Relaxed surfaces of MgSc2Cu3 (P4/mmm)

Miller indices refer to the conventional cell with roughly a = 3.2 Å, c = 9.6 Å. A slab's termination, or an adsorbate's site, needn't be the most stable one. Unless it was free, the lattice is the bulk crystal's, which may come from another functional.

A (103) slab (15 Cu, 5 Mg and 10 Sc atoms), relaxed in r2SCAN:
30
Lattice="3.2027 0 0 0 13.602 0 0 0 24.0065" pbc="T T F"
Sc 0 2.298 7.409
Sc 0 6.863 7.386
Mg 0 11.281 7.457
Cu 1.601 0.001 7.596
Cu 1.601 4.587 7.664
Cu 1.601 9.05 7.809
Cu 1.601 2.28 9.601
Cu 1.601 6.824 9.564
Cu 1.601 11.262 9.703
Sc 0 13.583 9.707
Sc 0 4.575 9.759
Mg 0 9.019 9.873
Cu 1.601 0.014 12.003
Sc 0 2.287 12.002
Cu 1.601 4.536 11.976
Mg 0 6.815 12.003
Cu 1.601 9.094 12.03
Sc 0 11.343 12.005
Mg 0 4.611 14.134
Sc 0 9.055 14.247
Sc 0 0.047 14.3
Cu 1.601 2.368 14.304
Cu 1.601 6.806 14.443
Cu 1.601 11.35 14.405
Cu 1.601 4.58 16.198
Cu 1.601 9.043 16.342
Cu 1.601 0.028 16.411
Mg 0 2.349 16.549
Sc 0 6.767 16.621
Sc 0 11.332 16.597

A (110) slab (15 Cu, 5 Mg and 10 Sc atoms), relaxed in r2SCAN:
30
Lattice="4.5293 0 0 0 9.628 0 0 0 23.9586" pbc="T T F"
Sc 0 3.152 7.369
Sc 0 6.476 7.369
Mg 0 0 7.469
Cu 2.265 4.814 7.639
Cu 2.265 1.47 7.699
Cu 2.265 8.158 7.699
Cu 0 4.814 9.515
Cu 0 1.644 9.637
Cu 0 7.984 9.637
Sc 2.265 3.193 9.699
Sc 2.265 6.435 9.699
Mg 2.265 0 9.873
Mg 0 0 11.979
Cu 2.265 1.663 11.979
Sc 0 3.202 11.979
Cu 2.265 4.814 11.979
Sc 0 6.426 11.979
Cu 2.265 7.965 11.979
Mg 2.265 0 14.086
Cu 0 1.644 14.321
Sc 2.265 3.193 14.259
Sc 2.265 6.435 14.259
Cu 0 7.984 14.321
Cu 0 4.814 14.444
Cu 2.265 1.47 16.259
Cu 2.265 4.814 16.32
Cu 2.265 8.158 16.259
Mg 0 0 16.49
Sc 0 3.152 16.59
Sc 0 6.476 16.59

A (001) slab (6 Cu, 2 Mg and 4 Sc atoms), relaxed in r2SCAN with the first 6 atoms held:
12
Lattice="3.2027 0 0 0 3.2027 0 0 0 32.574" pbc="T T F"
Cu 1.601 1.601 12.264
Sc 0 0 13.896
Cu 1.601 1.601 15.496
Mg 0 0 17.078
Cu 1.601 1.601 18.66
Sc 0 0 20.26
Mg 0 0 7.516
Cu 1.601 1.601 9.005
Sc 0 0 10.644
Cu 1.601 1.601 21.829
Sc 0 0 23.51
Cu 1.601 1.601 25.043

A (104) slab (36 Cu, 12 Mg and 24 Sc atoms), relaxed in r2SCAN:
72
Lattice="3.2027 0 0 0 32.0509 0 0 0 26.445" pbc="T T F"
Mg 0 0.246 7.551
Cu 1.601 2.401 7.99
Sc 0 4.631 8.039
Cu 1.601 18.15 8.059
Sc 0 20.532 8.181
Cu 1.601 6.841 8.627
Sc 0 9.096 8.618
Cu 1.601 22.777 8.622
Sc 0 25.101 8.654
Mg 0 29.423 9.227
Mg 0 13.423 9.255
Cu 1.601 11.19 9.387
Cu 1.601 27.189 9.401
Cu 1.601 15.823 9.568
Cu 1.601 31.7 9.602
Sc 0 1.974 10.072
Cu 1.601 4.266 10.205
Sc 0 18.018 10.152
Cu 1.601 20.388 10.402
Sc 0 6.473 10.694
Sc 0 22.549 10.71
Cu 1.601 8.712 10.769
Cu 1.601 24.779 10.808
Mg 0 10.803 11.422
Mg 0 26.87 11.432
Cu 1.601 13.05 11.477
Cu 1.601 29.109 11.502
Sc 0 15.354 11.774
Sc 0 31.386 11.843
Cu 1.601 1.537 12.407
Cu 1.601 17.541 12.438
Sc 0 3.853 12.613
Sc 0 19.871 12.665
Cu 1.601 6.089 12.866
Cu 1.601 22.099 12.85
Mg 0 8.344 13.206
Mg 0 24.371 13.239
Cu 1.601 10.616 13.595
Cu 1.601 26.626 13.579
Sc 0 12.844 13.78
Sc 0 28.862 13.832
Cu 1.601 15.174 14.007
Cu 1.601 31.178 14.038
Sc 0 1.329 14.602
Sc 0 17.361 14.671
Cu 1.601 3.606 14.943
Mg 0 5.845 15.013
Cu 1.601 19.664 14.968
Mg 0 21.912 15.023
Cu 1.601 7.936 15.637
Sc 0 10.166 15.735
Cu 1.601 24.003 15.676
Sc 0 26.242 15.751
Cu 1.601 12.327 16.043
Cu 1.601 28.449 16.24
Sc 0 14.697 16.293
Sc 0 30.741 16.373
Cu 1.601 1.015 16.843
Cu 1.601 16.891 16.877
Cu 1.601 5.526 17.044
Cu 1.601 21.525 17.058
Mg 0 3.292 17.218
Mg 0 19.292 17.19
Sc 0 7.614 17.791
Cu 1.601 9.938 17.823
Sc 0 23.619 17.827
Cu 1.601 25.874 17.818
Sc 0 12.183 18.264
Cu 1.601 14.565 18.386
Sc 0 28.083 18.406
Cu 1.601 30.314 18.455
Mg 0 0.418 18.894

A (102) slab (30 Cu, 10 Mg and 20 Sc atoms), relaxed in r2SCAN:
60
Lattice="3.2027 0 0 0 23.1281 0 0 0 28.2325" pbc="T T F"
Mg 0 22.798 7.611
Sc 0 18.566 8.243
Sc 0 7.198 8.347
Cu 1.601 20.75 8.287
Cu 1.601 9.468 8.377
Sc 0 2.727 8.995
Cu 1.601 5.027 8.999
Cu 1.601 16.43 8.996
Sc 0 14.169 9.087
Cu 1.601 0.534 9.598
Cu 1.601 11.87 9.676
Mg 0 21.338 10.314
Mg 0 9.733 10.381
Cu 1.601 19.064 10.354
Cu 1.601 7.477 10.502
Sc 0 16.912 11.044
Cu 1.601 3.031 11.138
Sc 0 5.334 11.066
Cu 1.601 14.628 11.206
Sc 0 0.895 11.847
Sc 0 12.441 11.847
Cu 1.601 10.269 12.505
Cu 1.601 21.83 12.505
Mg 0 19.571 12.726
Mg 0 7.989 12.802
Cu 1.601 5.817 13.337
Cu 1.601 17.375 13.288
Sc 0 3.562 13.596
Sc 0 15.121 13.584
Cu 1.601 1.347 14.116
Cu 1.601 12.911 14.116
Sc 0 10.701 14.648
Sc 0 22.26 14.637
Cu 1.601 8.447 14.944
Cu 1.601 20.005 14.896
Mg 0 17.833 15.431
Mg 0 6.251 15.506
Cu 1.601 3.992 15.727
Cu 1.601 15.553 15.728
Sc 0 1.799 16.386
Sc 0 13.381 16.386
Cu 1.601 11.194 17.027
Cu 1.601 22.791 17.094
Sc 0 8.911 17.188
Sc 0 20.488 17.166
Cu 1.601 18.345 17.73
Mg 0 4.484 17.919
Cu 1.601 6.758 17.879
Mg 0 16.089 17.851
Cu 1.601 2.16 18.634
Cu 1.601 13.952 18.556
Sc 0 11.654 19.145
Cu 1.601 9.392 19.236
Cu 1.601 20.795 19.234
Sc 0 23.095 19.237
Cu 1.601 5.072 19.946
Cu 1.601 16.354 19.855
Sc 0 18.624 19.885
Sc 0 7.256 19.99
Mg 0 3.024 20.622

A (112) slab (15 Cu, 5 Mg and 10 Sc atoms), relaxed in r2SCAN:
30
Lattice="4.5293 0 0 0 10.6401 0 0 0 25.8485" pbc="T T F"
Cu 0 0.314 7.877
Sc 2.265 1.903 8.101
Cu 0 3.271 9
Mg 0 8.535 8.963
Sc 2.265 4.989 9.373
Cu 2.265 10.191 9.389
Sc 0 0.934 10.24
Cu 0 6.26 10.336
Cu 2.265 2.59 10.692
Mg 2.265 7.761 10.97
Sc 0 3.895 11.551
Cu 0 9.175 11.6
Cu 2.265 5.282 12.061
Sc 2.265 0.01 12.238
Cu 0 1.464 12.924
Mg 0 6.784 12.924
Sc 2.265 2.918 13.61
Cu 2.265 8.286 13.787
Cu 0 4.393 14.248
Sc 0 9.673 14.298
Mg 2.265 5.807 14.878
Cu 2.265 0.338 15.156
Cu 0 7.309 15.513
Sc 0 1.994 15.609
Cu 2.265 3.377 16.46
Sc 2.265 8.579 16.476
Cu 0 10.298 16.849
Mg 0 5.033 16.885
Sc 2.265 1.025 17.748
Cu 0 2.614 17.972

A (213) slab (24 Cu, 8 Mg and 16 Sc atoms), relaxed in r2SCAN:
48
Lattice="7.1615 0 0 -1.4323 10.5433 0 0 0 24.0779" pbc="T T F"
Sc 1.535 4.079 7.486
Sc 5.832 7.659 7.463
Mg 4.342 0.705 7.582
Cu 3.599 5.864 7.753
Cu 0.657 9.533 7.753
Cu 6.566 2.174 7.888
Sc 5.721 4.599 8.643
Sc 2.829 8.217 8.666
Cu 5.093 10.028 8.716
Cu 0.704 6.358 8.779
Mg 1.541 1.222 8.884
Cu 3.591 2.995 8.873
Cu 4.997 6.96 9.93
Cu 0.665 3.511 9.98
Sc 2.838 5.249 10.138
Sc -0.031 8.767 10.104
Cu 2.151 10.484 10.102
Mg 5.671 1.725 10.262
Cu 5.015 4.149 11.253
Cu 2.122 7.636 11.306
Sc 4.303 9.33 11.342
Cu 0.72 0.563 11.363
Mg 2.852 2.328 11.434
Sc -0.046 5.825 11.364
Mg 0.013 2.926 12.643
Cu 2.145 4.69 12.715
Sc 4.291 6.467 12.736
Sc 1.478 9.972 12.714
Cu 5.011 1.105 12.825
Cu -0.689 8.161 12.771
Mg 4.355 3.528 13.815
Sc 0.026 0.004 13.94
Cu -0.718 5.312 13.976
Sc 1.464 7.03 13.974
Cu 2.199 1.743 14.098
Cu 3.597 8.836 14.148
Cu 6.435 2.259 15.205
Mg 1.324 4.032 15.194
Cu 0.728 9.439 15.299
Sc 4.305 0.655 15.435
Cu 3.501 5.769 15.362
Sc 5.765 7.58 15.412
Cu 3.46 3.08 16.19
Cu 0.775 6.264 16.325
Cu 4.995 9.932 16.325
Mg 5.684 4.548 16.496
Sc 1.33 1.175 16.592
Sc 2.762 8.138 16.615

A (104) slab (18 Cu, 6 Mg and 12 Sc atoms), relaxed in r2SCAN with the first 14 atoms held:
36
Lattice="3.2027 0 0 0 16.0254 0 0 0 26.1424" pbc="T T F"
Cu 1.601 8.674 10.996
Mg 0 10.905 11.298
Cu 1.601 13.135 11.601
Sc 0 15.377 11.918
Cu 1.601 1.612 12.26
Sc 0 3.873 12.603
Cu 1.601 6.114 12.92
Mg 0 8.345 13.222
Cu 1.601 10.575 13.525
Sc 0 12.817 13.842
Cu 1.601 15.077 14.185
Sc 0 1.312 14.527
Cu 1.601 3.554 14.844
Mg 0 5.784 15.147
Mg 0 0.198 7.575
Cu 1.601 2.376 7.943
Sc 0 4.61 8.029
Cu 1.601 6.78 8.667
Sc 0 9.023 8.731
Cu 1.601 11.168 9.281
Mg 0 13.419 9.294
Cu 1.601 15.662 9.67
Sc 0 1.968 10.028
Cu 1.601 4.23 10.191
Sc 0 6.441 10.733
Cu 1.601 7.919 15.665
Sc 0 10.168 15.708
Cu 1.601 12.362 16.114
Sc 0 14.723 16.429
Cu 1.601 0.951 16.688
Mg 0 3.242 17.101
Cu 1.601 5.488 17.18
Sc 0 7.605 17.834
Cu 1.601 9.867 17.784
Sc 0 12.047 18.324
Cu 1.601 14.311 18.529

A (111) slab (30 Cu, 10 Mg and 20 Sc atoms), relaxed in r2SCAN:
60
Lattice="4.5293 0 0 0 19.7815 0 0 0 25.9224" pbc="T T F"
Mg 0 19.59 7.671
Cu 2.265 1.432 8.088
Sc 0 3.014 8.104
Cu 0 11.473 8.181
Sc 2.265 13.019 8.159
Cu 2.265 4.593 8.73
Sc 0 6.276 8.835
Cu 0 14.553 8.753
Sc 2.265 16.27 8.781
Cu 2.265 7.831 9.521
Cu 0 17.67 9.484
Mg 0 9.364 9.727
Cu 2.265 10.872 9.787
Mg 2.265 19.227 9.816
Cu 0 1.075 10.028
Sc 2.265 2.586 10.418
Sc 0 12.497 10.417
Cu 0 4.194 10.555
Cu 2.265 14.226 10.574
Sc 2.265 5.745 11.089
Sc 0 15.636 11.148
Cu 0 7.276 11.373
Cu 2.265 17.085 11.406
Mg 2.265 8.904 11.94
Mg 0 18.768 11.93
Cu 2.265 0.563 12.292
Cu 0 10.438 12.262
Sc 2.265 11.988 12.54
Sc 0 2.087 12.629
Cu 2.265 3.649 12.961
Cu 0 13.54 12.961
Sc 0 5.211 13.293
Sc 2.265 15.092 13.383
Cu 2.265 6.735 13.631
Cu 0 16.642 13.66
Mg 0 8.312 13.992
Mg 2.265 18.176 13.982
Cu 0 0.023 14.549
Cu 2.265 9.994 14.517
Sc 2.265 1.553 14.833
Sc 0 11.443 14.774
Cu 2.265 12.854 15.349
Cu 0 3.104 15.368
Sc 2.265 4.713 15.504
Sc 0 14.583 15.506
Cu 0 6.223 15.895
Mg 2.265 7.852 16.106
Cu 2.265 16.208 16.135
Mg 0 17.716 16.195
Cu 0 9.41 16.439
Cu 2.265 19.248 16.402
Sc 0 1.022 17.088
Sc 2.265 10.81 17.141
Cu 2.265 2.705 17.193
Cu 0 12.527 17.17
Cu 0 15.607 17.742
Sc 0 4.284 17.818
Cu 2.265 5.866 17.834
Sc 2.265 14.061 17.764
Mg 0 7.489 18.251

A (214) slab (54 Cu, 18 Mg and 36 Sc atoms), relaxed in r2SCAN:
108
Lattice="11.564 0 0 -3.548 13.8765 0 0 0 25.9777" pbc="T T F"
Mg -3.451 13.717 7.627
Sc 7.148 3.019 7.883
Sc 5.335 10.205 7.853
Cu 9.694 1.828 7.999
Cu 7.663 8.852 7.987
Cu 5.121 5.015 8.326
Sc 2.729 6.455 8.304
Sc 0.837 13.409 8.277
Cu 3.105 11.862 8.396
Mg 0.35 3.018 8.69
Mg -1.649 9.992 8.736
Cu 2.161 1.055 8.872
Cu 9.366 4.289 8.924
Cu 0.394 8.185 8.927
Cu 7.46 11.459 8.888
Sc 7.333 6.279 8.956
Sc 5.279 13.279 8.998
Cu 4.998 7.814 9.153
Cu 6.45 0.916 9.378
Sc 4.276 2.685 9.352
Sc 2.647 9.487 9.429
Mg -0.088 5.826 9.835
Cu 0.552 11.15 9.767
Cu 2.229 4.394 9.934
Mg -1.761 12.695 10.023
Cu 11.192 0.665 10.119
Cu 9.46 7.643 10.088
Sc 8.887 2.232 10.381
Cu 6.655 3.939 10.386
Sc 7.135 9.22 10.361
Cu 4.87 10.925 10.432
Cu 3.956 0.36 10.772
Sc 4.472 5.625 10.751
Cu 2.104 7.163 10.822
Sc 2.603 12.511 10.829
Mg 1.765 1.975 11.301
Cu -0.422 3.584 11.319
Mg -0.009 8.94 11.334
Sc 8.909 5.232 11.509
Cu -2.241 10.514 11.459
Sc 7.094 12.203 11.539
Cu 6.718 6.871 11.646
Cu 4.85 13.806 11.731
Sc 4.431 8.535 11.903
Sc 6.155 1.641 11.959
Cu 3.998 3.285 12.018
Cu 2.265 10.14 12.05
Mg -0.011 11.857 12.418
Mg 1.767 4.917 12.464
Cu -0.448 6.505 12.475
Cu -2.263 13.458 12.559
Sc 10.66 1.235 12.804
Sc 8.904 8.171 12.791
Cu 8.443 2.898 12.989
Cu 6.669 9.836 12.989
Sc 6.226 4.561 13.174
Sc 4.434 11.501 13.186
Cu 4.037 6.214 13.419
Mg 3.555 0.879 13.514
Cu 2.222 13.167 13.503
Mg 1.785 7.815 13.56
Cu -0.491 9.532 13.928
Cu 1.324 2.511 13.96
Sc -0.833 4.155 14.019
Sc -2.657 11.137 14.075
Cu 8.488 5.867 14.246
Cu 6.62 12.802 14.331
Sc 6.244 7.469 14.439
Sc 7.977 0.564 14.469
Cu 4.015 9.159 14.519
Mg 1.783 10.732 14.643
Cu 5.744 2.212 14.659
Mg 3.557 3.821 14.677
Sc -0.829 7.161 15.148
Sc 0.85 0.17 15.226
Cu 1.366 5.436 15.206
Cu -0.33 12.509 15.155
Cu 8.468 8.747 15.546
Cu 10.231 1.856 15.591
Sc 7.999 3.564 15.596
Sc 6.203 10.452 15.616
Cu 5.694 5.131 15.859
Cu 3.878 12.029 15.889
Cu 3.093 1.402 16.044
Mg 3.535 6.977 15.955
Mg 1.862 13.847 16.143
Cu 1.222 8.522 16.21
Sc -0.873 10.186 16.548
Sc 1.046 3.111 16.626
Cu -1.128 4.879 16.599
Cu 8.34 11.858 16.824
Sc 8.059 6.393 16.98
Sc 6.005 13.393 17.021
Cu 7.52 1.507 17.053
Cu 3.161 4.741 17.105
Cu 5.878 8.214 17.089
Cu 1.38 11.488 17.051
Mg 3.423 9.681 17.242
Mg 4.972 2.778 17.287
Cu -1.331 7.81 17.582
Cu 0.201 0.78 17.652
Sc 0.937 6.264 17.701
Sc -0.955 13.218 17.674
Cu 7.192 3.968 17.979
Cu 5.675 10.82 17.991
Sc 9.738 2.777 18.095
Sc 8.003 9.468 18.125
Mg 5.225 5.956 18.351

A (215) slab (27 Cu, 9 Mg and 18 Sc atoms), relaxed in r2SCAN:
54
Lattice="7.1615 0 0 0 11.9994 0 0 0 25.6533" pbc="T T F"
Cu 6.22 0.269 7.78
Sc 4.438 10.206 7.907
Mg 5.797 2.748 8.417
Cu 2.118 8.665 8.5
Sc 0.11 6.741 8.625
Cu 3.691 0.797 8.713
Sc 1.387 11.174 8.846
Mg 2.838 3.479 9.332
Cu 6.538 9.294 9.343
Cu 5.115 5.09 9.41
Cu 0.77 1.665 9.748
Sc 4.258 7.613 9.687
Sc 5.74 0.014 10.184
Cu 2.168 5.997 10.23
Cu 3.46 10.296 10.435
Mg 0.095 4.256 10.643
Cu 4.982 2.653 10.981
Sc 1.41 8.512 10.964
Cu 6.381 6.801 11.123
Sc 2.862 0.87 11.282
Cu 0.772 11.122 11.549
Mg 4.25 5.133 11.843
Cu 2.211 3.396 12.013
Sc 5.696 9.406 11.989
Sc 0.004 1.712 12.447
Cu 3.616 7.706 12.356
Mg 1.432 5.984 12.827
Cu 5.013 11.983 12.827
Sc 2.861 10.256 13.206
Cu 6.41 4.261 13.297
Cu 0.654 8.571 13.64
Sc 4.331 2.562 13.665
Mg 5.776 6.834 13.81
Cu 2.093 0.846 14.105
Sc 0.003 11.097 14.371
Cu 3.645 5.167 14.53
Sc 1.455 3.455 14.689
Cu 5.044 9.314 14.672
Mg 2.77 7.711 15.01
Cu 6.566 1.672 15.219
Cu 0.696 5.971 15.423
Sc 4.286 11.953 15.469
Cu 2.094 10.303 15.905
Sc 5.768 4.354 15.966
Cu 4.911 6.878 16.243
Cu 3.488 2.673 16.31
Mg 0.027 8.489 16.322
Sc 1.477 0.794 16.807
Cu 6.335 11.171 16.94
Sc 2.755 5.226 17.029
Cu 0.746 3.303 17.154
Mg 4.229 9.22 17.236
Sc 5.588 1.762 17.746
Cu 3.806 11.699 17.873
